Relaxed structures from a DFT study of the etch step NF3(g) → F (on 1 Ti) + F (on 2 Ti) + NF (on 1 O), which frees NOF (NF3 breaking its N-F bond) on bare anatase TiO2(101)

They can include metastable forms and reference structures, such as a clean host or a free molecule. Learned potentials proposed many of the starting structures, and made any amorphous part.

A slab (F3NO96Ti48), relaxed in r2SCAN+rVV10 with the first 36 atoms held:
148
Lattice="11.3252 0 0 0 10.2475 0 0 0 30" pbc="T T F"
O 3.773 1.525 6
O 7.548 1.525 6
O 11.323 1.525 6
O 1.885 6.649 6
O 5.661 6.649 6
O 9.436 6.649 6
O 1.886 3.627 6.66
O 5.661 3.627 6.66
O 9.436 3.627 6.66
O 3.773 8.751 6.66
O 7.548 8.751 6.66
O 11.323 8.751 6.66
Ti 3.774 3.12 6.878
Ti 7.549 3.12 6.878
Ti 11.324 3.12 6.878
Ti 1.886 8.243 6.878
Ti 5.661 8.243 6.878
Ti 9.436 8.243 6.878
Ti 3.773 0.345 7.408
Ti 7.548 0.345 7.408
Ti 11.323 0.345 7.408
O 3.773 5.083 7.402
O 7.548 5.083 7.402
O 11.323 5.083 7.402
Ti 1.885 5.469 7.408
Ti 5.66 5.469 7.408
Ti 9.435 5.469 7.408
O 1.886 10.207 7.402
O 5.661 10.207 7.402
O 9.436 10.207 7.402
O 3.773 2.171 8.378
O 7.549 2.171 8.378
O 11.324 2.171 8.378
O 1.886 7.295 8.378
O 5.661 7.295 8.378
O 9.436 7.295 8.378
O 1.886 5.038 9.453
O 5.661 5.039 9.451
O 9.436 5.039 9.451
O 3.773 10.164 9.451
O 7.548 10.164 9.451
O 11.324 10.164 9.451
Ti 3.773 1.67 10.322
Ti 7.548 1.669 10.322
Ti 11.324 1.669 10.322
Ti 1.887 6.789 10.321
Ti 5.661 6.792 10.322
Ti 9.437 6.792 10.322
O 1.886 2.069 10.371
O 5.661 2.069 10.37
O 9.436 2.069 10.371
O 3.773 7.192 10.371
O 7.549 7.192 10.37
O 11.324 7.192 10.371
O 3.773 3.564 10.945
O 7.548 3.564 10.945
O 11.324 3.564 10.945
O 1.886 8.688 10.941
O 5.661 8.688 10.941
O 9.436 8.688 10.942
Ti 1.886 3.949 10.997
Ti 5.661 3.951 10.991
Ti 9.436 3.951 10.992
Ti 3.772 9.074 10.99
Ti 7.548 9.073 10.989
Ti 11.324 9.073 10.99
O 0 0.608 11.845
O 3.772 0.608 11.844
O 7.549 0.607 11.844
O 1.886 5.73 11.845
O 5.662 5.731 11.844
O 9.436 5.731 11.844
O 1.886 3.522 12.968
O 5.659 3.525 12.961
O 9.438 3.525 12.961
O 7.548 8.649 12.957
O 3.774 8.65 12.958
O 11.323 8.65 12.957
Ti -0.001 0.187 13.811
Ti 3.772 0.186 13.812
Ti 7.547 0.187 13.811
Ti 1.887 5.301 13.814
Ti 5.663 5.309 13.814
Ti 9.437 5.308 13.815
O 1.886 0.573 13.864
O 5.66 0.572 13.86
O 9.437 0.572 13.861
O 3.773 5.694 13.86
O 7.549 5.694 13.861
O 11.324 5.693 13.86
O 3.774 2.064 14.445
O 7.548 2.066 14.433
O 11.324 2.064 14.445
O 1.886 7.189 14.431
O 5.661 7.189 14.434
O 9.437 7.189 14.434
Ti 1.885 2.463 14.507
Ti 5.659 2.467 14.485
Ti 9.435 2.466 14.485
Ti 0 7.588 14.479
Ti 3.771 7.586 14.479
Ti 7.548 7.592 14.481
O 0.001 9.342 15.348
O 3.771 9.342 15.349
O 7.549 9.343 15.348
O 1.886 4.223 15.357
O 5.661 4.221 15.353
O 9.436 4.221 15.353
O 5.671 1.971 16.432
O 9.427 1.97 16.431
O 0.001 7.092 16.426
O 3.772 7.092 16.426
O 7.549 7.091 16.429
O 1.886 1.968 16.451
Ti 1.887 3.795 17.398
Ti 5.66 3.798 17.397
Ti 9.438 3.799 17.397
O 3.774 4.189 17.392
O 7.549 4.187 17.394
O 11.323 4.19 17.392
Ti 3.776 8.925 17.383
Ti 7.548 8.918 17.392
Ti 11.322 8.925 17.382
O 1.886 9.317 17.397
O 5.664 9.311 17.381
O 9.434 9.311 17.381
Ti 5.666 1.021 17.93
Ti 9.431 1.021 17.929
Ti 0 6.148 17.928
Ti 3.772 6.148 17.928
Ti 7.548 6.144 17.93
Ti 1.886 1.017 17.973
O 3.783 0.516 18.147
O 11.314 0.516 18.147
O 7.549 0.512 18.162
O 1.886 5.646 18.155
O 5.661 5.641 18.154
O 9.436 5.641 18.154
O 1.886 2.642 18.818
O 5.658 2.621 18.806
O 9.439 2.621 18.805
O 7.548 7.745 18.803
O 3.779 7.751 18.798
O 11.318 7.751 18.798
N 1.885 0.287 20.386
F 1.887 9.207 20.694
F 0.815 0.765 21.094
F 2.954 0.768 21.094

A slab (F3NO96Ti48), relaxed in r2SCAN+rVV10 with the first 36 atoms held:
148
Lattice="11.3252 0 0 0 10.2475 0 0 0 30" pbc="T T F"
O 3.773 1.525 6
O 7.548 1.525 6
O 11.323 1.525 6
O 1.885 6.649 6
O 5.661 6.649 6
O 9.436 6.649 6
O 1.886 3.627 6.66
O 5.661 3.627 6.66
O 9.436 3.627 6.66
O 3.773 8.751 6.66
O 7.548 8.751 6.66
O 11.323 8.751 6.66
Ti 3.774 3.12 6.878
Ti 7.549 3.12 6.878
Ti 11.324 3.12 6.878
Ti 1.886 8.243 6.878
Ti 5.661 8.243 6.878
Ti 9.436 8.243 6.878
Ti 3.773 0.345 7.408
Ti 7.548 0.345 7.408
Ti 11.323 0.345 7.408
O 3.773 5.083 7.402
O 7.548 5.083 7.402
O 11.323 5.083 7.402
Ti 1.885 5.469 7.408
Ti 5.66 5.469 7.408
Ti 9.435 5.469 7.408
O 1.886 10.207 7.402
O 5.661 10.207 7.402
O 9.436 10.207 7.402
O 3.773 2.171 8.378
O 7.549 2.171 8.378
O 11.324 2.171 8.378
O 1.886 7.295 8.378
O 5.661 7.295 8.378
O 9.436 7.295 8.378
O 1.886 5.038 9.453
O 5.661 5.039 9.451
O 9.436 5.039 9.451
O 3.773 10.164 9.451
O 7.549 10.164 9.451
O 11.324 10.164 9.451
Ti 3.774 1.669 10.322
Ti 7.549 1.669 10.322
Ti 11.324 1.669 10.321
Ti 1.885 6.788 10.322
Ti 5.661 6.792 10.322
Ti 9.436 6.792 10.322
O 1.886 2.068 10.372
O 5.661 2.069 10.371
O 9.436 2.069 10.371
O 3.773 7.192 10.371
O 7.549 7.192 10.371
O 11.324 7.191 10.372
O 3.774 3.563 10.945
O 7.549 3.564 10.945
O 11.324 3.564 10.945
O 1.886 8.687 10.942
O 5.661 8.688 10.942
O 9.436 8.687 10.942
Ti 1.886 3.948 10.997
Ti 5.661 3.95 10.991
Ti 9.436 3.95 10.992
Ti -0.001 9.073 10.99
Ti 3.772 9.072 10.989
Ti 7.548 9.073 10.989
O -0.001 0.608 11.845
O 3.773 0.608 11.845
O 7.549 0.607 11.844
O 1.886 5.729 11.846
O 5.661 5.731 11.845
O 9.436 5.731 11.845
O 1.886 3.521 12.968
O 5.659 3.525 12.961
O 9.438 3.525 12.961
O 3.774 8.65 12.957
O 7.549 8.649 12.958
O 11.323 8.65 12.958
Ti 0 0.186 13.812
Ti 3.773 0.186 13.811
Ti 7.549 0.184 13.811
Ti 1.886 5.301 13.814
Ti 5.662 5.307 13.814
Ti 9.436 5.308 13.815
O 1.886 0.572 13.863
O 5.661 0.571 13.861
O 9.437 0.572 13.861
O -0.001 5.693 13.86
O 3.774 5.693 13.861
O 7.549 5.693 13.861
O 3.774 2.063 14.444
O 7.549 2.065 14.433
O 11.324 2.063 14.445
O 1.886 7.188 14.432
O 5.661 7.188 14.434
O 9.437 7.188 14.435
Ti 1.887 2.462 14.506
Ti 5.662 2.465 14.485
Ti 9.436 2.466 14.484
Ti 0.001 7.587 14.479
Ti 3.773 7.587 14.478
Ti 7.549 7.589 14.482
O 0.001 9.342 15.349
O 3.771 9.341 15.349
O 7.549 9.342 15.349
O 1.886 4.222 15.356
O 5.662 4.22 15.353
O 9.436 4.22 15.353
O 1.887 1.967 16.45
O 5.669 1.969 16.431
O 9.427 1.97 16.431
O 0.001 7.092 16.427
O 3.772 7.091 16.426
O 7.548 7.09 16.429
Ti 1.886 3.795 17.398
Ti 5.659 3.798 17.396
Ti 9.437 3.799 17.396
O 3.774 4.189 17.391
O 7.549 4.187 17.394
O 11.323 4.189 17.392
Ti 3.775 8.924 17.381
Ti 7.548 8.918 17.392
Ti 11.32 8.924 17.383
O 1.886 9.316 17.398
O 5.663 9.31 17.381
O 9.434 9.31 17.382
Ti 5.665 1.02 17.929
Ti 9.431 1.021 17.929
Ti 0 6.147 17.928
Ti 3.773 6.147 17.928
Ti 7.548 6.143 17.93
Ti 1.886 1.016 17.971
O 3.783 0.515 18.148
O 11.314 0.516 18.146
O 7.548 0.511 18.161
O 1.886 5.646 18.155
O 5.661 5.64 18.154
O 9.436 5.641 18.154
O 1.887 2.642 18.817
O 5.658 2.62 18.805
O 9.44 2.62 18.805
O 7.548 7.744 18.803
O 3.778 7.751 18.797
O 11.318 7.75 18.799
N 1.883 0.304 20.384
F 1.88 9.226 20.699
F 0.813 0.791 21.084
F 2.951 0.788 21.092

A slab (F3NO96Ti48), relaxed in r2SCAN+rVV10 with the first 36 atoms held:
148
Lattice="11.3252 0 0 0 10.2475 0 0 0 30" pbc="T T F"
O 3.773 1.525 6
O 7.548 1.525 6
O 11.323 1.525 6
O 1.885 6.649 6
O 5.661 6.649 6
O 9.436 6.649 6
O 1.886 3.627 6.66
O 5.661 3.627 6.66
O 9.436 3.627 6.66
O 3.773 8.751 6.66
O 7.548 8.751 6.66
O 11.323 8.751 6.66
Ti 3.774 3.12 6.878
Ti 7.549 3.12 6.878
Ti 11.324 3.12 6.878
Ti 1.886 8.243 6.878
Ti 5.661 8.243 6.878
Ti 9.436 8.243 6.878
Ti 3.773 0.345 7.408
Ti 7.548 0.345 7.408
Ti 11.323 0.345 7.408
O 3.773 5.083 7.402
O 7.548 5.083 7.402
O 11.323 5.083 7.402
Ti 1.885 5.469 7.408
Ti 5.66 5.469 7.408
Ti 9.435 5.469 7.408
O 1.886 10.207 7.402
O 5.661 10.207 7.402
O 9.436 10.207 7.402
O 3.773 2.171 8.378
O 7.549 2.171 8.378
O 11.324 2.171 8.378
O 1.886 7.295 8.378
O 5.661 7.295 8.378
O 9.436 7.295 8.378
O 1.886 5.038 9.454
O 5.66 5.039 9.451
O 9.436 5.039 9.451
O 3.773 10.164 9.451
O 7.549 10.164 9.45
O 11.324 10.164 9.451
Ti 3.773 1.669 10.322
Ti 7.549 1.669 10.321
Ti 11.324 1.669 10.321
Ti 1.886 6.788 10.322
Ti 5.661 6.792 10.322
Ti 9.437 6.792 10.322
O 1.886 2.069 10.371
O 5.661 2.07 10.37
O 9.436 2.069 10.37
O 3.773 7.191 10.371
O 7.549 7.192 10.37
O 11.324 7.192 10.371
O 3.773 3.564 10.945
O 7.549 3.564 10.945
O 11.324 3.564 10.945
O 1.886 8.688 10.941
O 5.661 8.688 10.941
O 9.437 8.688 10.941
Ti 1.886 3.948 10.998
Ti 5.661 3.95 10.991
Ti 9.436 3.95 10.991
Ti -0.001 9.073 10.99
Ti 3.772 9.073 10.989
Ti 7.548 9.073 10.989
O 0 0.609 11.845
O 3.772 0.609 11.844
O 7.548 0.607 11.843
O 1.885 5.729 11.846
O 5.662 5.732 11.844
O 9.436 5.731 11.844
O 1.886 3.521 12.97
O 5.658 3.526 12.961
O 9.44 3.526 12.961
O 7.548 8.649 12.957
O 3.773 8.651 12.957
O 11.324 8.651 12.958
Ti 0 0.187 13.811
Ti 3.772 0.187 13.811
Ti 7.548 0.186 13.811
Ti 1.886 5.3 13.815
Ti 5.662 5.308 13.814
Ti 9.436 5.308 13.814
O 1.886 0.573 13.864
O 5.66 0.573 13.86
O 9.437 0.573 13.86
O -0.001 5.693 13.861
O 3.773 5.693 13.86
O 7.549 5.694 13.86
O -0.001 2.064 14.448
O 3.774 2.064 14.447
O 7.548 2.067 14.43
O 1.886 7.189 14.43
O 5.661 7.189 14.433
O 9.437 7.19 14.433
Ti 1.886 2.464 14.509
Ti 5.661 2.467 14.486
Ti 9.435 2.466 14.485
Ti 0 7.588 14.479
Ti 3.771 7.586 14.478
Ti 7.549 7.591 14.481
O 0.002 9.342 15.348
O 3.77 9.342 15.348
O 7.549 9.344 15.347
O 1.886 4.22 15.359
O 5.661 4.222 15.352
O 9.436 4.223 15.352
O 5.673 1.973 16.431
O 9.423 1.974 16.43
O 0.002 7.094 16.426
O 3.77 7.092 16.424
O 7.549 7.092 16.428
O 1.888 1.965 16.46
Ti 1.886 3.798 17.402
Ti 5.661 3.8 17.397
Ti 9.437 3.801 17.396
O 3.774 4.192 17.392
O 7.549 4.19 17.393
O 11.323 4.193 17.392
Ti 3.776 8.93 17.379
Ti 7.549 8.92 17.392
Ti 11.323 8.931 17.38
O 1.886 9.319 17.402
O 5.664 9.313 17.377
O 9.433 9.312 17.378
Ti 5.666 1.022 17.929
Ti 9.431 1.023 17.927
Ti 3.773 6.15 17.926
Ti 7.549 6.145 17.929
Ti -0.001 6.151 17.928
Ti 1.886 1.023 17.984
O 3.786 0.519 18.142
O 11.311 0.522 18.136
O 7.548 0.511 18.164
O 1.886 5.649 18.158
O 5.661 5.643 18.153
O 9.436 5.644 18.154
O 1.885 2.646 18.823
O 5.66 2.623 18.805
O 9.438 2.623 18.804
O 7.548 7.747 18.803
O 3.785 7.754 18.796
O 11.315 7.755 18.798
F 1.873 0.317 20.312
N 1.932 9.153 20.654
F 0.908 9.074 21.545
F 3.025 9.141 21.462
